Relaxed structures from a DFT study of these cases:
- an O vacancy with added SH near the interface of amorphous SiO2 on amorphous InGaZnO4 (model 2)
- an O vacancy near the interface of amorphous SiO2 on amorphous InGaZnO4 (model 2)

They can include metastable forms and reference structures, such as a clean host or a free molecule. Learned potentials proposed many of the starting structures, and made any amorphous part.

A periodic cell (Ga20HIn20O149SSi35Zn20, charge +1), relaxed in r2SCAN:
246
Lattice="11 0 0 0 11 0 0 0 26.7144" pbc="T T T"
O 4.77 3.159 0.03
In 0.015 9.027 0.035
In 8.433 5.773 0.061
Zn 9.045 1.165 0.241
O 7.018 1.456 0.214
O 3.562 9.032 0.163
Zn 10.775 3.504 0.596
O 7.256 3.968 0.571
O 6.729 6.885 0.725
O 6.846 9.47 0.875
Zn 5.914 0.136 0.953
O 9.773 10.546 0.974
Ga 2.566 10.504 1.098
Zn 2.688 7.562 1.245
O 9.762 7.816 1.282
Zn 2.383 2.533 1.734
O 3.98 6.228 1.688
O 4.248 0.051 1.776
O 9.594 2.429 1.81
O 1.457 9.168 1.809
O 1.062 4.082 2
O 9.117 5.344 2.087
O 1.645 0.832 2.159
In 8.526 9.239 2.24
Zn 10.747 6.559 2.309
Zn 10.6 0.72 2.429
In 7.936 3.463 2.584
In 5.748 6.658 2.569
O 1.502 6.835 2.957
O 3.486 3.293 3.063
In 2.847 5.241 3.165
O 6.639 2.038 3.357
O 7.489 7.66 3.425
Ga 4.585 10.264 3.443
O 8.965 10.842 3.508
O 6.79 5.093 3.645
Ga 1.64 8.601 3.625
O 3.551 8.757 3.685
O 6.391 10.213 3.727
In 0.069 3.598 3.752
Ga 8.529 6.024 3.815
Zn 4.863 2.394 4.015
Zn 1.948 0.844 4.238
O 0.184 1.644 4.258
Ga 7.405 0.687 4.377
O 9.186 4.117 4.412
O 4.457 6.257 4.417
O 10.082 6.793 4.435
O 3.89 0.629 4.471
O 0.934 10.026 4.607
Zn 10.094 0.103 5.131
O 1.551 4.66 5.061
Zn 6.912 8.704 5.071
Ga 5.775 5.178 5.316
Ga 3.741 7.727 5.424
O 8.648 1.389 5.619
O 4.638 3.649 5.611
O 1.82 7.801 5.55
O 5.042 9.042 5.919
Ga 2.805 3.616 6.04
O 8.361 9.593 6.019
In 0.289 6.335 6.077
O 6.678 6.798 6.115
O 6.182 1.009 6.214
O 2.372 1.816 6.218
In 9.044 3.298 6.399
O 7.077 4.303 6.428
Ga 1.119 9.511 6.439
In 4.334 0.087 6.479
O 10.992 10.995 6.923
O 4.006 6.716 7.04
Zn 7.854 0.461 7.226
Zn 6.127 2.752 7.215
O 9.575 5.381 7.17
Ga 0.887 1.538 7.329
Ga 7.757 5.882 7.325
O 2.707 9.937 7.254
O 10.894 3.08 7.414
Zn 5.579 7.817 7.458
O 10.905 8.368 7.456
Ga 9.087 8.893 7.507
O 2.848 4.086 7.815
O 8.022 2.334 8.101
O 1.132 6.137 8.167
Ga 3.002 5.88 8.284
O 8.21 7.518 8.377
O 4.438 0.716 8.563
Zn 10.958 4.595 8.664
O 8.407 10.226 8.677
Zn 3.353 2.496 8.791
O 1.679 1.413 9.001
O 5.481 3.128 9.01
O 5.421 8.895 8.963
O 7.112 5.417 9.074
Ga 0.662 7.828 9.187
In 3.537 9.837 9.159
O 2.542 7.919 9.608
Ga 8.561 2.756 9.775
O 4.052 5.743 9.845
Ga 5.615 4.715 9.911
Ga 8.639 6.244 9.861
Zn 9.876 10.722 9.875
O 9.974 1.619 10.063
In 7.094 9.102 10.114
O 9.389 4.428 10.18
O 10.351 6.978 10.171
O 0.318 9.464 10.245
In 5.274 1.45 10.418
Ga 0.722 2.089 10.378
O 1.029 3.923 10.688
O 3.681 2.779 10.768
O 3.429 10.748 11.042
O 7.388 2.223 11.144
Ga 3.53 7.205 11.086
O 7.87 7.328 11.203
O 6.092 10.7 11.263
O 8.727 9.922 11.369
Ga 2.731 4.1 11.538
O 6.021 4.824 11.748
O 5.178 7.969 11.652
In 1.527 10.259 11.807
O 0.889 1.229 11.947
Zn 10.546 4.535 11.864
In 9.824 8.21 11.916
O 2.928 5.843 12.238
In 7.682 0.478 12.398
O 2.703 8.491 12.404
In 6.418 6.655 12.643
In 4.487 9.76 12.571
Zn 6.851 3.422 12.732
S 10.571 6.268 13.249
O 0.186 9.286 13.24
O 2.622 3.51 13.279
Zn 1.576 7.2 13.291
O 6.16 1.797 13.44
O 10.357 3.113 13.669
In 1.206 2.025 13.836
O 1.943 10.989 14.005
O 8.085 4.278 14.085
H 8.08 5.3 14.138
O 7.881 6.795 14.086
O 5.298 10.49 14.236
O 8.278 10.822 14.155
In 3.365 5.074 14.334
O 5.092 6.336 14.375
Si 0.804 10.008 14.585
Si 5.458 1.018 14.706
Si 9.386 3.562 14.891
O 4.011 1.675 15.055
O 2.17 6.545 15.151
O 10.65 10.868 15.308
Si 9.108 10.343 15.413
Si 8.033 7.533 15.523
O 9.118 8.72 15.492
O 1.369 8.939 15.639
O 8.717 2.342 15.701
O 1.649 2.773 15.675
Si 5.177 7.291 15.732
O 3.961 8.349 15.715
O 6.547 8.108 15.851
O 10.024 4.597 15.974
O 6.32 1.251 16.053
Si 3.139 2.497 16.128
Si 2.454 7.854 16.086
O 3.965 3.992 16.196
Si 7.799 1.407 16.675
O 8.421 6.491 16.681
O 8.502 10.961 16.777
O 4.966 6.266 16.967
Si 9.486 5.429 17.275
Si 4.819 4.732 17.424
O 3.116 1.856 17.586
O 6.255 4.064 17.604
O 2.375 7.616 17.657
O 7.712 2.019 18.162
O 10.589 6.206 18.17
O 8.742 4.436 18.294
O 0.722 0.751 18.409
Si 7.444 3.546 18.598
Si 2.011 1.728 18.757
O 3.96 4.589 18.759
O 1.421 3.161 19.223
Si 2.554 7.893 19.238
O 9.904 9.723 19.292
Si 10.858 0.023 19.591
O 3.012 9.402 19.566
Si 10.861 6.515 19.759
O 3.689 6.946 19.849
O 2.917 1.053 19.915
O 1.153 7.471 19.903
O 7.09 3.663 20.148
Si 3.862 5.388 20.177
O 9.911 1.102 20.367
O 0.102 5.082 20.499
O 9.682 7.386 20.467
Si 1.261 3.949 20.635
Si 9.298 8.955 20.634
Si 2.578 10.612 20.558
O 0.979 10.532 20.664
O 2.64 4.727 20.984
O 5.226 5.309 20.985
O 7.704 9.037 20.982
Si 6.434 4.365 21.447
Si 9.406 0.562 21.823
O 1.019 2.818 21.77
O 7.786 0.52 21.942
O 9.835 9.949 21.862
O 3.212 10.585 22.011
O 7.452 5.31 22.228
Si 7.243 9.993 22.243
O 5.81 3.172 22.326
O 5.649 9.874 22.334
O 10.074 1.494 22.957
Si 4.408 10.592 23.068
Si 0.504 2.236 23.181
O 8.811 7.354 23.334
O 9.702 4.965 23.393
Si 8.314 5.808 23.497
O 4.908 1.042 23.564
Si 5.301 2.588 23.712
O 7.845 9.681 23.726
O 1.417 1.187 24.04
O 0.539 3.454 24.232
O 3.946 3.335 24.255
O 1.001 5.982 24.3
Si 8.889 8.608 24.36
O 3.843 9.828 24.36
Si 10.84 4.869 24.501
O 6.468 2.829 24.82
O 10.33 9.112 24.811
O 7.604 5.565 24.9
O 3.28 7.27 24.872
Si 2.085 6.337 25.443
O 5.62 8.332 25.441
Si 4.028 8.616 25.39
Si 1.223 1.24 25.662
Si 3.47 3.495 25.784
O 8.197 8.11 25.778
O 2.742 4.917 26.003
O 10.275 4.893 26.046
O 10.807 1.818 26.199
O 2.398 2.316 26.3
O 1.541 10.776 26.267
Si 6.382 2.909 26.435
Si 6.775 8.23 26.531
O 1.317 7.134 26.623

A periodic cell (Ga20HIn20O149SSi35Zn20, charge +1), relaxed in r2SCAN:
246
Lattice="11 0 0 0 11 0 0 0 26.7144" pbc="T T T"
In 10.98 9.022 0.035
In 8.427 5.816 0.111
Zn 9.014 1.153 0.233
O 6.985 1.477 0.166
O 3.516 9.028 0.154
Zn 10.734 3.501 0.597
O 7.23 3.981 0.564
O 6.72 6.923 0.751
Zn 5.879 0.182 0.94
O 6.774 9.492 0.896
O 9.729 10.527 0.978
Ga 2.535 10.494 1.093
Zn 2.656 7.544 1.232
O 9.713 7.777 1.255
Zn 2.357 2.516 1.719
O 3.951 6.22 1.682
O 4.219 0.044 1.772
O 9.559 2.405 1.81
O 1.427 9.155 1.81
O 1.032 4.06 2.001
O 9.095 5.318 2.103
O 1.61 0.819 2.154
In 8.474 9.209 2.235
Zn 10.713 6.557 2.328
Zn 10.559 0.69 2.434
In 7.893 3.436 2.571
In 5.718 6.645 2.576
O 3.497 3.285 3.004
O 1.481 6.816 2.958
In 2.825 5.215 3.159
O 6.608 1.989 3.341
O 7.465 7.634 3.446
Ga 4.562 10.25 3.432
O 8.938 10.785 3.525
O 6.754 5.062 3.64
Ga 1.628 8.582 3.624
In 0.034 3.559 3.741
O 3.535 8.742 3.697
Ga 8.493 5.986 3.823
O 6.357 10.17 3.756
Zn 4.831 2.373 3.999
Zn 1.913 0.804 4.229
O 0.157 1.608 4.26
Ga 7.367 0.646 4.384
O 9.146 4.065 4.395
O 4.436 6.238 4.407
O 10.058 6.766 4.408
O 3.851 0.611 4.459
O 0.911 9.993 4.617
Zn 10.077 0.067 5.143
O 1.535 4.604 5.055
Zn 6.888 8.675 5.103
Ga 5.735 5.14 5.317
Ga 3.728 7.703 5.432
O 1.802 7.774 5.55
O 8.611 1.313 5.626
O 4.591 3.617 5.596
In 0.288 6.293 6.02
O 5.018 9.008 5.969
Ga 2.772 3.566 6.079
O 6.663 6.747 6.117
O 8.313 9.557 6.102
O 6.149 0.965 6.21
O 2.378 1.753 6.286
In 9.005 3.213 6.37
O 7.048 4.238 6.407
In 4.276 0.084 6.478
Ga 1.095 9.465 6.453
O 10.967 10.939 6.937
O 3.993 6.652 7.014
O 9.569 5.3 7.059
Zn 6.108 2.695 7.209
Zn 7.805 0.369 7.254
O 10.872 2.973 7.347
Ga 7.759 5.809 7.293
O 2.676 9.906 7.269
Ga 0.885 1.451 7.396
Zn 5.569 7.744 7.475
O 10.894 8.341 7.503
Ga 9.07 8.864 7.584
O 2.811 4.048 7.85
O 8.011 2.247 8.11
O 1.11 6.076 8.098
Ga 2.987 5.861 8.291
O 8.284 7.395 8.364
Zn 10.934 4.525 8.473
O 4.432 0.64 8.567
O 8.33 10.129 8.78
Zn 3.313 2.459 8.851
O 5.412 3.089 8.967
O 7.107 5.345 9.044
O 1.635 1.379 9.096
O 5.407 8.711 9.054
In 3.568 9.738 9.146
Ga 0.684 7.738 9.17
O 2.54 7.824 9.568
Ga 8.563 2.675 9.784
O 4.105 5.751 9.799
Ga 8.64 6.174 9.808
Ga 5.613 4.659 9.892
O 9.436 4.369 9.996
Zn 9.731 10.676 10.009
O 9.976 1.556 10.149
O 10.449 6.786 10.192
In 6.974 8.969 10.34
O 0.2 9.356 10.348
In 5.313 1.403 10.377
Ga 0.702 2.06 10.51
O 1.14 3.872 10.723
O 3.712 2.681 10.826
O 3.444 10.636 11.013
O 7.345 2.153 11.115
Ga 3.716 7.13 11.091
O 8.004 7.179 11.25
O 6.024 10.669 11.312
Zn 10.731 4.992 11.389
O 8.622 9.823 11.52
Ga 2.791 3.969 11.659
O 5.946 4.761 11.713
In 1.565 10.242 11.75
O 5.364 7.9 11.809
In 9.938 8.226 11.881
O 0.923 1.22 12.114
O 3.073 5.745 12.26
O 2.779 8.347 12.273
In 7.531 0.405 12.538
Zn 6.945 3.406 12.677
In 4.402 9.725 12.716
In 6.691 6.419 12.754
S 10.698 6.24 13.194
Zn 1.709 7.146 13.283
O 0.332 9.25 13.28
O 2.6 3.482 13.423
O 6.207 1.888 13.566
O 7.987 4.725 13.668
O 2.487 10.582 13.811
O 8.925 0.569 13.933
In 0.92 2.205 13.944
O 10.188 3.289 13.855
H 8.98 6.853 14.001
O 8.182 7.425 14.148
O 5.658 10.504 14.137
In 3.546 5.08 14.303
O 5.308 6.356 14.403
Si 1.178 9.958 14.501
Si 9.063 4.029 14.725
Si 5.624 0.992 14.801
O 0.192 0.13 15.082
O 2.303 6.534 15.152
Si 9.552 10.962 15.248
O 4.167 1.53 15.261
O 9.097 9.428 15.527
O 8.128 3.046 15.621
Si 5.319 7.328 15.74
Si 8.176 8.136 15.663
O 4.06 8.341 15.684
O 1.459 8.931 15.711
O 1.698 2.566 15.757
O 9.723 5.038 15.855
O 6.59 8.297 15.881
O 6.576 1.034 16.12
Si 2.567 7.834 16.109
Si 3.212 2.444 16.173
O 3.982 3.997 16.166
O 9.181 0.795 16.57
Si 7.918 1.797 16.614
O 8.722 7.194 16.816
O 5.153 6.259 16.945
Si 9.383 5.78 17.255
Si 4.711 4.788 17.454
O 3.204 1.99 17.707
O 2.554 7.599 17.684
O 5.961 3.943 17.937
O 7.869 2.291 18.146
O 8.351 4.93 18.143
O 10.62 6.167 18.219
O 0.773 0.817 18.419
O 3.647 4.899 18.635
Si 7.401 3.74 18.659
Si 2.037 1.812 18.81
O 1.407 3.226 19.275
Si 2.598 7.966 19.263
O 9.893 9.799 19.259
O 3.018 9.499 19.523
Si 10.869 0.086 19.571
Si 10.889 6.57 19.779
O 1.156 7.564 19.846
O 2.904 1.131 19.998
O 3.679 7.074 20.044
Si 3.82 5.479 20.153
O 9.926 1.167 20.348
O 7.346 3.752 20.261
O 9.699 7.453 20.456
O 0.154 5.176 20.58
Si 9.298 9.019 20.605
Si 2.566 10.661 20.57
Si 1.285 4.012 20.689
O 5.289 5.245 20.701
O 0.968 10.557 20.651
O 7.701 9.085 20.948
O 2.69 4.752 21.038
Si 6.456 4.424 21.432
Si 9.391 0.621 21.791
O 1.022 2.874 21.808
O 9.822 10.01 21.836
O 7.768 0.571 21.891
O 3.183 10.559 22.027
Si 7.234 10.043 22.208
O 5.762 3.253 22.29
O 7.298 5.451 22.314
O 5.641 9.91 22.305
O 10.043 1.54 22.943
Si 4.405 10.62 23.055
Si 0.471 2.271 23.193
O 9.6 4.987 23.421
O 8.786 7.407 23.365
O 4.897 1.089 23.5
Si 8.242 5.882 23.549
Si 5.27 2.638 23.673
O 7.832 9.75 23.696
O 1.383 1.216 24.042
O 3.904 3.354 24.229
O 0.469 3.48 24.249
O 0.926 6.007 24.286
Si 8.856 8.68 24.367
O 3.877 9.882 24.38
Si 10.766 4.893 24.508
O 6.439 2.884 24.782
O 3.207 7.32 24.823
O 10.303 9.172 24.814
O 7.56 5.658 24.966
Si 2.033 6.363 25.409
O 5.572 8.297 25.449
Si 3.991 8.633 25.378
Si 1.195 1.251 25.664
Si 3.435 3.52 25.76
O 8.153 8.22 25.787
O 2.71 4.948 25.96
O 10.236 4.909 26.063
O 10.775 1.816 26.203
O 2.366 2.341 26.29
O 1.519 10.787 26.262
Si 6.357 2.942 26.402
Si 6.73 8.257 26.539
O 1.279 7.146 26.607
O 4.743 3.187 26.71

A periodic cell (Ga20HIn20O149SSi35Zn20, charge +1), relaxed in r2SCAN:
246
Lattice="11 0 0 0 11 0 0 0 26.7144" pbc="T T T"
O 4.763 3.185 0.008
In 0 9.04 0.04
In 8.429 5.799 0.09
O 3.535 9.047 0.15
Zn 9.036 1.176 0.239
O 7.005 1.473 0.192
Zn 10.761 3.517 0.605
O 7.249 3.981 0.57
O 6.728 6.912 0.742
Zn 5.903 0.165 0.948
O 6.817 9.488 0.89
O 9.759 10.555 0.981
Ga 2.554 10.518 1.091
Zn 2.676 7.568 1.238
O 9.742 7.817 1.28
Zn 2.377 2.553 1.735
O 3.978 6.249 1.7
O 4.24 0.055 1.773
O 9.575 2.432 1.804
O 1.448 9.181 1.809
O 1.052 4.091 2.007
O 9.109 5.35 2.107
O 1.641 0.849 2.153
In 8.506 9.248 2.249
Zn 10.733 6.578 2.334
Zn 10.592 0.735 2.431
In 7.929 3.469 2.592
In 5.749 6.666 2.589
O 1.5 6.848 2.953
O 3.495 3.315 3.051
In 2.85 5.259 3.183
O 6.632 2.042 3.366
Ga 4.587 10.274 3.439
O 7.489 7.664 3.453
O 8.963 10.839 3.524
Ga 1.639 8.611 3.628
O 6.789 5.098 3.669
O 3.548 8.77 3.702
O 6.389 10.213 3.74
In 0.079 3.62 3.774
Ga 8.527 6.022 3.842
Zn 4.856 2.413 4.028
Zn 1.953 0.853 4.236
O 0.191 1.657 4.253
Ga 7.399 0.693 4.394
O 9.186 4.112 4.423
O 4.469 6.271 4.43
O 3.895 0.638 4.471
O 10.083 6.787 4.456
O 0.939 10.034 4.615
Zn 10.113 0.117 5.128
O 1.552 4.676 5.082
Zn 6.907 8.705 5.096
Ga 5.778 5.185 5.349
Ga 3.735 7.738 5.435
O 8.661 1.384 5.625
O 4.63 3.663 5.628
O 1.81 7.799 5.554
O 5.051 9.035 5.944
Ga 2.802 3.641 6.077
In 0.275 6.351 6.127
O 8.345 9.584 6.067
O 6.199 0.998 6.212
O 2.387 1.832 6.22
O 6.686 6.788 6.178
In 9.056 3.292 6.409
In 4.342 0.087 6.479
O 7.08 4.289 6.45
Ga 1.118 9.499 6.451
O 10.998 10.987 6.925
O 3.986 6.712 7.035
Zn 7.877 0.428 7.231
Zn 6.146 2.728 7.233
O 9.59 5.358 7.192
O 2.719 9.924 7.241
Ga 0.916 1.517 7.331
O 10.903 3.046 7.43
Ga 7.772 5.855 7.374
Zn 5.555 7.804 7.486
O 10.918 8.347 7.478
Ga 9.11 8.877 7.533
O 2.813 4.119 7.852
O 8.037 2.304 8.098
O 1.105 6.143 8.246
Ga 2.995 5.932 8.33
O 8.28 7.486 8.434
O 4.458 0.679 8.559
Zn 0.06 4.522 8.691
O 8.436 10.2 8.716
Zn 3.395 2.53 8.806
O 1.737 1.414 8.988
O 5.471 3.095 9.022
O 5.415 8.821 9.038
O 7.212 5.353 9.124
In 3.517 9.812 9.157
Ga 0.695 7.856 9.273
O 2.619 7.834 9.602
Ga 8.582 2.725 9.762
O 4.144 5.732 9.812
Ga 5.679 4.684 9.923
Ga 8.774 6.237 9.89
Zn 9.951 10.662 9.88
O 0.589 9.638 10.038
O 9.994 1.589 10.096
In 7.14 9.031 10.127
O 9.45 4.394 10.196
In 5.254 1.377 10.435
Ga 0.764 2.018 10.373
O 10.399 7.129 10.385
O 1.032 3.855 10.712
O 3.675 2.733 10.809
O 3.536 10.745 11.046
O 7.399 2.19 11.122
Ga 3.707 7.149 11.065
O 7.906 7.244 11.207
O 6.177 10.647 11.269
O 8.812 9.9 11.395
Ga 2.722 4.052 11.573
O 5.962 4.77 11.768
O 5.321 7.847 11.768
In 1.612 10.232 11.782
Zn 10.427 4.133 11.916
O 0.88 1.181 11.972
O 3.005 5.816 12.223
In 9.573 8.183 12.277
O 2.808 8.483 12.318
In 7.743 0.48 12.387
In 4.614 9.685 12.546
Zn 6.869 3.378 12.725
In 6.653 6.472 12.749
S 10.804 6.091 13.044
O 2.539 3.539 13.335
Zn 1.709 7.266 13.254
O 0.288 9.106 13.297
O 6.194 1.743 13.45
O 10.26 3.065 13.613
O 8.081 4.479 13.764
In 1.174 1.967 13.861
O 8.139 7.532 13.854
O 2.052 10.905 13.916
O 8.399 10.825 14.142
In 3.471 5.105 14.267
O 5.276 10.467 14.255
H 10.583 5.827 14.355
O 5.258 6.299 14.409
Si 0.919 9.971 14.568
Si 5.464 0.987 14.712
Si 9.176 3.705 14.695
O 4.047 1.718 15.063
O 2.211 6.578 15.093
O 10.81 10.979 15.182
Si 9.259 10.522 15.433
Si 8.14 7.807 15.46
O 8.449 2.581 15.592
O 1.616 2.656 15.703
Si 5.277 7.308 15.727
O 4.029 8.327 15.655
O 9.254 8.93 15.747
O 1.445 8.98 15.716
O 9.977 4.659 15.797
O 6.605 8.19 15.823
O 6.32 1.14 16.081
Si 3.136 2.515 16.122
Si 2.532 7.855 16.076
O 3.9 4.056 16.174
O 8.46 6.57 16.425
Si 7.772 1.542 16.642
O 8.731 0.257 16.756
O 5.048 6.303 16.973
Si 9.438 5.491 17.114
Si 4.721 4.797 17.434
O 3.157 1.93 17.608
O 2.508 7.564 17.639
O 6.077 4.03 17.738
O 7.692 2.112 18.144
O 8.605 4.559 18.11
O 10.537 6.224 18.055
O 0.744 0.775 18.387
Si 7.395 3.623 18.596
O 3.754 4.767 18.698
Si 2.023 1.761 18.751
O 1.409 3.181 19.217
Si 2.551 7.924 19.218
O 9.895 9.761 19.248
O 2.981 9.449 19.501
Si 10.857 0.053 19.56
Si 10.82 6.541 19.648
O 1.097 7.518 19.768
O 2.916 1.084 19.919
O 3.632 7.025 19.986
O 7.222 3.748 20.178
Si 3.796 5.442 20.182
O 9.91 1.131 20.337
O 0.08 5.122 20.407
O 9.645 7.408 20.373
Si 2.567 10.634 20.537
Si 1.226 3.983 20.616
Si 9.281 8.98 20.582
O 0.969 10.557 20.643
O 5.219 5.269 20.857
O 7.69 9.055 20.946
O 2.603 4.75 21.008
Si 6.439 4.406 21.433
Si 9.396 0.579 21.786
O 0.958 2.866 21.756
O 9.822 9.964 21.816
O 7.775 0.538 21.895
O 3.205 10.566 21.987
Si 7.238 10.013 22.213
O 5.811 3.206 22.301
O 7.365 5.399 22.266
O 5.645 9.888 22.312
O 10.053 1.498 22.937
Si 4.405 10.608 23.044
Si 0.47 2.26 23.17
O 8.801 7.389 23.344
O 9.648 4.986 23.399
O 4.897 1.07 23.51
Si 8.275 5.855 23.52
Si 5.295 2.614 23.686
O 7.844 9.72 23.698
O 1.398 1.219 24.026
O 3.939 3.355 24.234
O 0.492 3.474 24.222
O 0.962 6.001 24.294
Si 8.875 8.651 24.361
O 3.856 9.86 24.352
Si 10.799 4.889 24.5
O 6.459 2.851 24.8
O 3.244 7.306 24.843
O 10.317 9.15 24.814
O 7.582 5.619 24.931
Si 2.061 6.361 25.424
O 5.597 8.33 25.45
Si 4.009 8.637 25.379
Si 1.213 1.264 25.652
Si 3.461 3.519 25.764
O 8.176 8.172 25.779
O 2.736 4.945 25.974
O 10.252 4.907 26.051
O 10.796 1.836 26.196
O 2.387 2.345 26.283
O 1.534 10.801 26.257
Si 6.376 2.932 26.419
Si 6.756 8.252 26.539
O 1.303 7.151 26.615

A periodic cell (Ga20HIn20O149SSi35Zn20, charge +2, net moment 1 μB), relaxed in r2SCAN:
246
Lattice="11 0 0 0 11 0 0 0 26.7144" pbc="T T T"
O 4.734 3.18 -0.002
In 8.374 5.753 0.067
In 0.007 9.028 0.081
Zn 9.001 1.199 0.243
O 6.974 1.456 0.179
O 3.524 9.045 0.166
Zn 10.729 3.52 0.6
O 7.223 3.949 0.561
O 6.712 6.896 0.758
Zn 5.861 0.146 0.91
O 6.782 9.471 0.903
Ga 2.546 10.506 1.112
O 9.719 10.585 1.059
Zn 2.662 7.551 1.232
O 9.742 7.859 1.332
Zn 2.336 2.538 1.703
O 3.944 6.215 1.682
O 4.226 0.055 1.795
O 9.556 2.421 1.822
O 1.44 9.174 1.827
O 1.017 4.075 2.005
O 9.079 5.344 2.091
O 1.608 0.837 2.183
Zn 10.704 6.558 2.338
In 8.438 9.205 2.281
Zn 10.567 0.719 2.483
In 7.894 3.449 2.585
In 5.708 6.634 2.58
O 1.478 6.83 2.947
O 3.451 3.284 3.025
In 2.812 5.23 3.164
O 6.601 2.027 3.382
Ga 4.591 10.253 3.449
O 7.451 7.637 3.455
O 9.012 10.821 3.52
O 6.758 5.066 3.642
Ga 1.63 8.583 3.637
O 3.546 8.755 3.705
In 0.041 3.579 3.759
Ga 8.491 5.992 3.832
O 6.409 10.202 3.755
Zn 4.806 2.393 3.992
O 0.126 1.598 4.233
Zn 1.919 0.827 4.287
O 9.15 4.068 4.413
O 4.435 6.235 4.406
O 10.058 6.748 4.431
O 3.878 0.609 4.484
Ga 7.297 0.713 4.48
O 0.892 10.002 4.621
O 1.524 4.625 5.057
Zn 6.91 8.667 5.117
Zn 10.033 10.981 5.2
Ga 5.739 5.143 5.32
Ga 3.738 7.708 5.431
O 1.809 7.777 5.541
O 8.644 1.314 5.647
O 4.594 3.619 5.602
O 5.053 9.012 5.953
O 8.424 9.543 6.008
Ga 2.769 3.592 6.069
In 0.27 6.297 6.073
O 6.668 6.747 6.107
O 6.19 0.965 6.214
O 2.314 1.788 6.216
In 9.037 3.255 6.411
O 7.054 4.244 6.406
Ga 1.108 9.466 6.448
In 4.319 0.055 6.488
O 10.981 10.967 6.926
O 4.006 6.666 7.009
O 9.563 5.32 7.144
Zn 6.106 2.726 7.231
O 2.692 9.904 7.249
Zn 7.839 0.427 7.312
Ga 7.748 5.819 7.315
Ga 0.872 1.5 7.39
O 10.875 3.033 7.436
Zn 5.584 7.744 7.483
O 10.893 8.342 7.461
Ga 9.06 8.841 7.561
O 2.828 4.059 7.839
O 8.008 2.29 8.113
O 1.123 6.08 8.114
Ga 2.996 5.875 8.286
O 8.191 7.432 8.36
O 4.431 0.655 8.547
Zn 10.952 4.555 8.68
O 8.346 10.147 8.718
Zn 3.325 2.474 8.835
O 5.408 3.08 8.991
O 5.405 8.762 9.025
O 1.652 1.375 9.066
O 7.133 5.31 9.058
Ga 0.685 7.759 9.15
In 3.555 9.755 9.148
O 2.543 7.844 9.559
Ga 8.532 2.688 9.809
O 4.12 5.772 9.782
Ga 8.655 6.163 9.834
Ga 5.612 4.661 9.9
Zn 9.733 10.684 9.975
O 9.961 1.563 10.118
O 10.375 6.89 10.089
O 9.392 4.353 10.173
In 6.96 8.953 10.331
O 0.232 9.404 10.29
In 5.248 1.389 10.422
Ga 0.7 2.037 10.47
O 3.652 2.709 10.806
O 1.013 3.862 10.771
O 3.459 10.671 11.01
O 7.313 2.135 11.117
Ga 3.702 7.137 11.081
O 7.967 7.186 11.238
O 6.017 10.656 11.319
O 8.62 9.832 11.466
Ga 2.707 3.991 11.636
O 5.914 4.757 11.722
In 1.572 10.231 11.729
O 5.344 7.903 11.792
In 9.943 8.232 11.79
Zn 10.455 4.464 11.892
O 0.898 1.197 12.075
O 3.047 5.75 12.242
O 2.775 8.362 12.268
In 7.528 0.395 12.53
Zn 6.896 3.393 12.674
In 6.668 6.425 12.734
In 4.402 9.723 12.723
S 10.675 6.316 13.136
O 0.319 9.266 13.236
Zn 1.713 7.122 13.258
O 2.571 3.479 13.397
O 6.158 1.875 13.543
O 8.027 4.693 13.598
O 10.255 3.36 13.662
O 2.465 10.614 13.795
O 8.95 0.615 13.895
In 0.974 2.117 13.916
H 8.986 6.894 13.917
O 8.14 7.391 14.104
O 5.653 10.494 14.154
In 3.543 5.054 14.287
O 5.309 6.316 14.396
Si 1.165 9.944 14.469
Si 9.109 4.023 14.65
Si 5.598 0.992 14.798
O 0.182 0.116 15.063
O 2.3 6.51 15.125
Si 9.54 10.947 15.204
O 4.133 1.511 15.257
O 9.064 9.415 15.412
O 8.248 2.961 15.508
Si 8.177 8.109 15.609
O 1.664 2.551 15.738
Si 5.315 7.29 15.736
O 4.063 8.313 15.657
O 1.46 8.908 15.663
O 9.774 4.983 15.809
O 6.6 8.239 15.897
O 6.562 1.086 16.102
Si 2.565 7.812 16.08
Si 3.177 2.425 16.174
O 3.945 3.974 16.159
O 9.154 0.723 16.554
Si 7.945 1.787 16.573
O 8.827 7.192 16.724
O 5.126 6.225 16.939
Si 9.405 5.757 17.197
Si 4.682 4.756 17.448
O 3.162 1.966 17.702
O 2.542 7.588 17.655
O 5.932 3.896 17.91
O 8.284 4.966 18.03
O 7.92 2.332 18.084
O 10.607 6.098 18.218
O 0.744 0.797 18.431
Si 7.392 3.758 18.607
O 3.629 4.867 18.636
Si 2.011 1.787 18.822
Si 2.578 7.946 19.238
O 1.39 3.204 19.287
O 9.867 9.777 19.279
O 2.997 9.478 19.508
Si 10.848 0.061 19.586
Si 10.874 6.539 19.771
O 1.133 7.543 19.81
O 2.885 1.103 20.003
O 3.655 7.054 20.024
Si 3.808 5.462 20.148
O 7.357 3.784 20.21
O 9.911 1.139 20.374
O 9.687 7.423 20.454
O 0.151 5.16 20.593
Si 9.288 8.988 20.624
Si 2.55 10.629 20.567
Si 1.28 3.995 20.698
O 5.284 5.244 20.687
O 0.952 10.525 20.658
O 2.689 4.731 21.043
O 7.694 9.049 20.983
Si 6.477 4.448 21.4
Si 9.387 0.59 21.817
O 1.016 2.861 21.821
O 7.766 0.54 21.93
O 9.814 9.976 21.863
O 3.169 10.513 22.026
Si 7.226 10.013 22.233
O 5.811 3.285 22.294
O 7.333 5.492 22.255
O 5.633 9.888 22.325
O 10.042 1.515 22.966
Si 4.394 10.619 23.045
Si 0.466 2.258 23.203
O 4.873 1.107 23.436
O 9.598 4.96 23.415
O 8.854 7.394 23.404
Si 8.255 5.878 23.521
Si 5.275 2.644 23.648
O 7.809 9.708 23.73
O 1.38 1.207 24.06
O 3.914 3.362 24.224
O 0.469 3.471 24.264
O 0.916 6.009 24.296
Si 8.857 8.669 24.4
O 3.889 9.915 24.404
Si 10.763 4.885 24.503
O 6.431 2.843 24.785
O 3.194 7.344 24.832
O 7.526 5.635 24.916
O 10.271 9.235 24.89
Si 2.029 6.372 25.41
Si 3.991 8.65 25.384
O 5.57 8.295 25.464
Si 1.186 1.256 25.676
Si 3.434 3.526 25.75
O 8.162 8.162 25.813
O 2.713 4.957 25.956
O 10.216 4.911 26.058
O 10.766 1.82 26.224
O 2.357 2.352 26.296
O 1.505 10.797 26.299
Si 6.34 2.914 26.398
Si 6.731 8.231 26.548
O 1.275 7.153 26.617
